Relaxed surfaces of Ti (P63/mmc)

Miller indices refer to the conventional cell with roughly a = 2.9 Å, c = 4.7 Å. A slab's termination, or an adsorbate's site, needn't be the most stable one. Unless it was free, the lattice is the bulk crystal's, which may come from another functional.

A (0001) slab (Ti4), relaxed in RPBE:
4
Lattice="2.9667 0 0 -1.4833 2.5692 0 0 0 21.7442" pbc="T T F"
Ti 1.483 0.856 7.463
Ti 0 1.713 9.632
Ti 1.483 0.856 12.113
Ti 0 1.713 14.281

A (0001) slab with H added as an adsorbate (HTi28), relaxed in RPBE with the first 14 atoms held:
29
Lattice="-1.4833 7.7076 0 -7.4166 2.5692 0 0 0 21.7442" pbc="T T F"
Ti -1.483 0.856 6.213
Ti -5.933 3.426 6.213
Ti -2.967 3.426 6.213
Ti -7.417 5.995 6.213
Ti -4.45 5.995 6.213
Ti -1.483 5.995 6.213
Ti -5.933 8.564 6.213
Ti -2.967 1.713 8.382
Ti -7.417 4.282 8.382
Ti -4.45 4.282 8.382
Ti -1.483 4.282 8.382
Ti -5.933 6.851 8.382
Ti -2.967 6.851 8.382
Ti -7.417 9.42 8.382
Ti -5.934 3.426 10.809
Ti -1.471 0.848 10.853
Ti -2.967 3.441 10.872
Ti -7.431 5.989 10.872
Ti -4.464 5.99 10.853
Ti -1.471 5.987 10.872
Ti -5.932 8.579 10.852
Ti -2.934 1.701 13.018
Ti -2.992 6.83 13.018
Ti -5.939 6.886 13.018
Ti -7.363 4.24 13.055
Ti -4.513 4.258 13.054
Ti -1.484 4.282 13.051
Ti -7.406 9.489 13.054
H -5.933 3.426 14.154

A (0001) slab with H added as an adsorbate (HTi28), relaxed in RPBE with the first 14 atoms held:
29
Lattice="-1.4833 7.7076 0 -7.4166 2.5692 0 0 0 21.7442" pbc="T T F"
Ti -1.483 0.856 6.213
Ti -5.933 3.426 6.213
Ti -2.967 3.426 6.213
Ti -7.417 5.995 6.213
Ti -4.45 5.995 6.213
Ti -1.483 5.995 6.213
Ti -5.933 8.564 6.213
Ti -2.967 1.713 8.382
Ti -7.417 4.282 8.382
Ti -4.45 4.282 8.382
Ti -1.483 4.282 8.382
Ti -5.933 6.851 8.382
Ti -2.967 6.851 8.382
Ti -7.417 9.42 8.382
Ti -2.967 3.426 10.836
Ti -7.393 5.963 10.84
Ti -4.434 6.031 10.84
Ti -5.972 8.56 10.84
Ti -1.475 0.862 10.879
Ti -5.933 3.415 10.879
Ti -1.492 6 10.879
Ti -3.012 1.716 13
Ti -1.463 4.241 13
Ti -4.425 4.32 13
Ti -5.933 6.851 13.019
Ti -7.412 4.256 13.069
Ti -2.946 6.868 13.069
Ti -7.441 9.429 13.069
H 0 0 14.146

A (0001) slab with CH3 added as an adsorbate (CH3Ti28), relaxed in RPBE with the first 14 atoms held:
32
Lattice="-1.4833 7.7076 0 -7.4166 2.5692 0 0 0 21.7442" pbc="T T F"
Ti -1.483 0.856 6.213
Ti -5.933 3.426 6.213
Ti -2.967 3.426 6.213
Ti -7.417 5.995 6.213
Ti -4.45 5.995 6.213
Ti -1.483 5.995 6.213
Ti -5.933 8.564 6.213
Ti -2.967 1.713 8.382
Ti -7.417 4.282 8.382
Ti -4.45 4.282 8.382
Ti -1.483 4.282 8.382
Ti -5.933 6.851 8.382
Ti -2.967 6.851 8.382
Ti -7.417 9.42 8.382
Ti -2.967 3.426 10.818
Ti -7.38 5.944 10.836
Ti -4.425 6.052 10.835
Ti -5.995 8.558 10.836
Ti -1.459 0.86 10.889
Ti -5.944 3.404 10.889
Ti -1.497 6.015 10.889
Ti -3.028 1.72 12.984
Ti -1.458 4.226 12.984
Ti -4.414 4.332 12.984
Ti -5.933 6.851 13.027
Ti -7.404 4.28 13.1
Ti -2.971 6.863 13.099
Ti -7.424 9.411 13.1
C 0 -0.001 14.813
H -7.413 3.577 15.29
H -2.359 7.206 15.288
H -8.029 9.768 15.289

A (0001) slab with CH3 added as an adsorbate (CH3Ti28), relaxed in RPBE with the first 14 atoms held:
32
Lattice="-1.4833 7.7076 0 -7.4166 2.5692 0 0 0 21.7442" pbc="T T F"
Ti -1.483 0.856 6.213
Ti -5.933 3.426 6.213
Ti -2.967 3.426 6.213
Ti -7.417 5.995 6.213
Ti -4.45 5.995 6.213
Ti -1.483 5.995 6.213
Ti -5.933 8.564 6.213
Ti -2.967 1.713 8.382
Ti -7.417 4.282 8.382
Ti -4.45 4.282 8.382
Ti -1.483 4.282 8.382
Ti -5.933 6.851 8.382
Ti -2.967 6.851 8.382
Ti -7.417 9.42 8.382
Ti -1.454 0.849 10.846
Ti -2.972 3.478 10.848
Ti -4.471 5.974 10.846
Ti -1.435 5.973 10.85
Ti -5.942 8.594 10.847
Ti -5.935 3.426 10.871
Ti -7.461 5.962 10.85
Ti -2.933 1.733 12.965
Ti -1.484 4.281 13.048
Ti -2.966 6.815 12.965
Ti -5.968 6.869 12.965
Ti -4.508 4.24 13.128
Ti -7.353 4.253 13.133
Ti -7.428 9.491 13.131
C -5.931 3.426 14.888
H -5.93 2.414 15.357
H -6.806 3.933 15.358
H -5.052 3.932 15.354
